Relaxed crystal structures

AlSi6 (P-3m1), relaxed in r2SCAN:
{"group": "P-3m1", "cell": {"a": 3.93, "c": 21.212}, "sites": [["Al", "2d", "1/3", "2/3", 0.0425], ["Si", "2d", "2/3", "1/3", 0.0793], ["Si", "2d", "2/3", "1/3", 0.1898], ["Si", "2c", 0, 0, 0.2246], ["Si", "2c", 0, 0, 0.3359], ["Si", "2d", "1/3", "2/3", 0.3712], ["Si", "2d", "1/3", "2/3", 0.4824]]}

MnAlSi (P4/nmm), relaxed in PBEsol:
{"group": "P4/nmm", "origin": 2, "cell": {"a": 2.997, "c": 7.975}, "sites": [["Mn", "2c", 0.25, 0.25, 0.2239], ["Al", "2c", 0.25, 0.25, 0.6013], ["Si", "2c", 0.25, 0.25, 0.9153]]}

MnAl2Si (P4/nmm), relaxed in r2SCAN:
{"group": "P4/nmm", "origin": 2, "cell": {"a": 2.945, "c": 12.193}, "sites": [["Mn", "2c", 0.25, 0.25, 0.1461], ["Al", "2c", 0.25, 0.25, 0.7331], ["Al", "2c", 0.25, 0.25, 0.4228], ["Si", "2c", 0.25, 0.25, 0.9427]]}

MnAlSi2 (P4/nmm), no spin, relaxed in r2SCAN:
{"group": "P4/nmm", "origin": 2, "cell": {"a": 2.937, "c": 12.494}, "sites": [["Mn", "2c", 0.25, 0.25, 0.1801], ["Al", "2c", 0.25, 0.25, 0.932], ["Si", "2c", 0.25, 0.25, 0.7309], ["Si", "2c", 0.25, 0.25, 0.3894]]}

Mn3Al4Si3 (P4/nmm), relaxed in r2SCAN:
{"group": "P4/nmm", "origin": 2, "cell": {"a": 2.978, "c": 28.056}, "sites": [["Mn", "2c", 0.25, 0.25, 0.0637], ["Mn", "2c", 0.25, 0.25, 0.7786], ["Mn", "2c", 0.25, 0.25, 0.3482], ["Al", "2c", 0.25, 0.25, 0.8864], ["Al", "2c", 0.25, 0.25, 0.1715], ["Al", "2c", 0.25, 0.25, 0.5997], ["Al", "2c", 0.25, 0.25, 0.467], ["Si", "2c", 0.25, 0.25, 0.9757], ["Si", "2c", 0.25, 0.25, 0.2608], ["Si", "2c", 0.25, 0.25, 0.6904]]}

MnAl2Si (P4/nmm), relaxed in r2SCAN:
{"group": "P4/nmm", "origin": 2, "cell": {"a": 2.993, "c": 11.629}, "sites": [["Mn", "2c", 0.25, 0.25, 0.1897], ["Al", "2c", 0.25, 0.25, 0.9307], ["Al", "2c", 0.25, 0.25, 0.4246], ["Si", "2c", 0.25, 0.25, 0.7165]]}

Mn3Al4Si3 (Im-3m), relaxed in r2SCAN:
{"group": "Im-3m", "cell": {"a": 8.427}, "sites": [["Mn", "12e", 0.3611, 0, 0], ["Si", "12d", 0.25, 0, 0.5], ["Al", "16f", 0.1595, 0.1595, 0.1595]]}
